Relaxed structures from a DFT study of the reaction O-Ti(NMe2)3* + H2O → O-Ti(NMe2)2(OH)* + HNMe2 (co-reactant's ligand exchange; following O-H* + Ti(NMe2)4 → O-Ti(NMe2)3* + HNMe2; the grafted Ti is bonded to two O of the surface) on amorphous InGaZnO4 with 6.9 OH per nm²

They can include metastable forms and reference structures, such as a clean host or a free molecule. Learned potentials proposed many of the starting structures, and made any amorphous part.

A slab (C4Ga12H26In12N2O56TiZn12), relaxed in r2SCAN+rVV10 with the first 49 atoms held:
125
Lattice="10.829 0 0 0.3179 10.7511 0 0 0 30" pbc="T T F"
H 6.159 1.301 6.038
H 9.985 6.903 6
O 6.706 1.677 6.732
H 1.832 8.44 6.737
O 10.09 6.826 6.95
O 8.868 9.608 7.05
H 6.772 5.285 7.134
O 2.513 8.651 7.381
H 3.297 10.146 7.561
Zn 3.717 7.121 7.902
Zn 6.086 3.032 8.03
O 6.423 4.947 7.963
O 2.601 5.678 8.016
In 7.698 0.346 8.124
Zn 0.766 6.134 8.088
Ga 9.493 8.29 8.071
O 3.888 10.652 8.162
O 5.386 7.717 8.442
O 4.489 2.702 9.114
O 0.259 7.92 9.051
O 1.716 3.176 9.243
Zn 1.709 9.127 9.236
Ga 4.83 9.322 9.173
O 7.258 2.042 9.269
In 2.622 1.39 9.402
H 9.552 5.044 9.396
O 10.501 5.272 9.447
O 8.415 7.617 9.45
O 6.345 10.305 9.376
In 3.377 4.463 9.578
In 6.727 6.307 9.645
O 9.246 10.39 9.787
O 0.994 0.127 9.881
O 3.435 8.628 10.243
In 5.629 1.426 10.6
O 8.09 4.944 10.619
O 4.987 5.459 10.582
Ga 10.218 0.599 10.681
O 9.913 2.411 10.734
Zn 8.079 2.971 10.749
In 10.23 7.105 10.838
In 7.68 9.351 10.783
In 0.573 3.853 10.89
O 3.678 0.929 11.12
O 2.184 5.177 11.183
Zn 4.381 7.154 11.381
O 6.286 7.765 11.385
O 6.467 2.804 11.964
Zn 2.419 8.978 11.968
O 0.549 8.532 11.867
O 6.562 0.068 11.978
O 1.538 2.327 12.194
O 10.395 5.545 12.197
Zn 5.673 4.562 12.289
Ga 8.678 4.983 12.431
O 9.984 0.349 12.532
O 8.747 8.314 12.466
Ga 2.92 1.225 12.865
O 3.314 7.351 12.904
Ga 7.091 7.551 13.059
Ga 10.252 9.338 13.094
O 8.909 3.325 13.205
O 7.181 5.728 13.212
In 2.323 5.434 13.265
O 2.997 10.158 13.316
In 10.757 2.179 13.532
In 6.528 1.254 13.612
O 4.288 4.649 13.675
O 4.428 1.703 13.895
O 5.996 8.423 14.218
Zn 4.091 8.627 14.183
O 0.944 4.096 14.417
O 1.216 6.693 14.635
O 1.54 1.321 14.724
Ga 4.751 3.291 14.817
O 10.719 9.539 14.854
O 6.604 2.904 15.001
Ga 8.381 3.421 15.008
Zn 1.782 10.191 14.975
O 7.759 10.729 15.017
H 1.733 7.315 15.182
H 5.938 5.893 15.267
O 9.67 2.151 15.453
O 9.073 5.038 15.561
Ga 0.182 5.433 15.587
Ga 6.904 9.225 15.635
O 2.877 8.753 15.73
Zn 9.179 0.351 15.8
O 8.203 7.947 15.909
In 1.428 2.729 16.226
O 6.19 5.647 16.165
O 3.615 3.269 16.303
Zn 10.081 8.449 16.425
Ga 7.903 6.215 16.487
H 3.45 8.957 16.485
H 3.732 4.065 16.838
O 5.559 9.501 16.828
O 10.525 6.714 16.995
O 0.874 4.518 17.099
H 5.656 10.345 17.279
O 9.873 10.119 17.42
O 0.84 1.41 17.728
H 10.655 10.579 17.773
Ti 10.38 5.296 18.327
H 7.366 4.034 18.392
N 8.277 5.942 18.376
H 1.43 1.418 18.488
H 10.293 2.79 18.458
O 9.872 3.603 18.792
H 8.867 7.953 18.752
H 6.309 5.362 18.922
H 0.984 7.743 18.917
C 7.33 4.968 18.95
H 7.142 7.64 19.003
C 8.148 7.216 19.114
N 0.3 6.016 19.896
C 0.994 7.29 19.909
H 7.599 4.746 19.987
H 8.339 7.049 20.178
H 2.04 7.166 20.22
H 0.518 7.987 20.614
H 10.618 4.417 21.146
C 0.319 5.367 21.191
H 1.349 5.178 21.523
H 10.672 6.002 21.951

A slab (C4Ga12H26In12N2O56TiZn12), relaxed in r2SCAN+rVV10 with the first 49 atoms held:
125
Lattice="10.829 0 0 0.3179 10.7511 0 0 0 30" pbc="T T F"
H 6.159 1.301 6.038
H 9.985 6.903 6
O 6.706 1.677 6.732
H 1.832 8.44 6.737
O 10.09 6.826 6.95
O 8.868 9.608 7.05
H 6.772 5.285 7.134
O 2.513 8.651 7.381
H 3.297 10.146 7.561
Zn 3.717 7.121 7.902
Zn 6.086 3.032 8.03
O 6.423 4.947 7.963
O 2.601 5.678 8.016
In 7.698 0.346 8.124
Zn 0.766 6.134 8.088
Ga 9.493 8.29 8.071
O 3.888 10.652 8.162
O 5.386 7.717 8.442
O 4.489 2.702 9.114
O 0.259 7.92 9.051
O 1.716 3.176 9.243
Zn 1.709 9.127 9.236
Ga 4.83 9.322 9.173
O 7.258 2.042 9.269
In 2.622 1.39 9.402
H 9.552 5.044 9.396
O 10.501 5.272 9.447
O 8.415 7.617 9.45
O 6.345 10.305 9.376
In 3.377 4.463 9.578
In 6.727 6.307 9.645
O 9.246 10.39 9.787
O 0.994 0.127 9.881
O 3.435 8.628 10.243
In 5.629 1.426 10.6
O 8.09 4.944 10.619
O 4.987 5.459 10.582
Ga 10.218 0.599 10.681
O 9.913 2.411 10.734
Zn 8.079 2.971 10.749
In 10.23 7.105 10.838
In 7.68 9.351 10.783
In 0.573 3.853 10.89
O 3.678 0.929 11.12
O 2.184 5.177 11.183
Zn 4.381 7.154 11.381
O 6.286 7.765 11.385
O 6.467 2.804 11.964
Zn 2.419 8.978 11.968
O 0.551 8.527 11.874
O 6.551 0.056 11.99
O 1.524 2.317 12.094
O 10.393 5.54 12.197
Zn 5.67 4.555 12.295
Ga 8.673 4.997 12.42
O 9.94 0.33 12.52
O 8.747 8.308 12.494
Ga 2.884 1.194 12.882
O 3.333 7.338 12.914
Ga 7.08 7.53 13.057
Ga 10.274 9.33 13.109
O 8.909 3.324 13.169
In 2.364 5.437 13.244
O 7.166 5.708 13.196
O 3.071 10.109 13.323
In 10.733 2.155 13.423
In 6.484 1.232 13.63
O 4.3 4.645 13.692
O 4.413 1.703 13.932
Zn 4.108 8.629 14.193
O 6.029 8.311 14.321
O 1.014 4.041 14.397
O 1.582 1.324 14.473
O 1.107 6.648 14.519
Ga 4.722 3.294 14.85
O 10.723 9.601 14.876
O 6.6 2.905 15.01
Ga 8.372 3.428 14.956
O 7.725 10.677 15.039
H 1.604 7.257 15.101
Zn 1.845 10.302 15.238
O 9.668 2.148 15.4
O 9.076 5.121 15.364
Ga 10.944 5.32 15.434
Zn 9.176 0.344 15.711
H 5.958 6.012 15.703
O 2.854 8.688 15.713
Ga 6.942 9.148 15.713
In 1.462 2.611 16.097
O 8.266 7.913 16.155
O 3.523 3.322 16.296
Zn 10.138 8.489 16.39
O 6.355 5.579 16.47
H 3.344 8.76 16.542
Ga 8.082 6.132 16.631
H 3.433 4.162 16.805
O 10.938 6.859 16.921
O 1.379 0.722 17.033
O 0.367 4.138 17.046
O 5.664 9.435 16.969
H 5.533 10.374 17.131
O 9.924 10.177 17.418
H 0.593 0.503 17.554
H 8.843 3.509 17.84
O 2.44 5.428 17.818
Ti 0.531 5.615 18.146
H 9.214 10.158 18.066
N 8.903 5.568 18.298
H 3.039 5.985 18.325
C 8.479 4.194 18.61
H 7.387 4.1 18.691
H 8.754 7.484 19.175
C 8.43 6.457 19.369
H 7.334 6.459 19.452
H 8.917 3.878 19.566
N 0.671 5.893 20.031
H 11.057 7.942 20.039
H 1.299 3.908 20.268
H 8.845 6.145 20.332
C 0.572 7.157 20.718
C 1.186 4.826 20.854
H 1.546 7.47 21.123
H 2.176 5.074 21.266
H 10.696 7.114 21.562
H 0.52 4.603 21.7
